Relaxed structures: NiIn with Cu on 6 of 12 Ni sites and Sn on 6 of 12 In sites

The cell and atoms relaxed within their starting symmetry. The learned potential PET-MAD chose the sites of any additives.

The crystal (Cu6In6Ni6Sn6), relaxed in r2SCAN:
{"group": "Cc", "cell": {"a": 10.754, "b": 8.72, "c": 10.461, "beta": 119.86}, "sites": [["Cu", "4a", 0.2499, 0.4997, 0.2504], ["Cu", "4a", 0.2499, 0.4988, 0.4999], ["Cu", "4a", 0.25, 0.0001, 0.4995], ["In", "4a", 0.0034, 0.0002, 0.0059], ["In", "4a", 0.1609, 0.2458, 0.8286], ["In", "4a", 0.497, 0, 0.4946], ["Ni", "4a", 0.0059, 0.4953, 0.249], ["Ni", "4a", 0.2509, 0.0035, 0.2497], ["Ni", "4a", 0.4926, 0.4966, 0.7507], ["Sn", "4a", 0.1612, 0.2449, 0.327], ["Sn", "4a", 0.3363, 0.2449, 0.6732], ["Sn", "4a", 0.342, 0.2459, 0.1715]]}
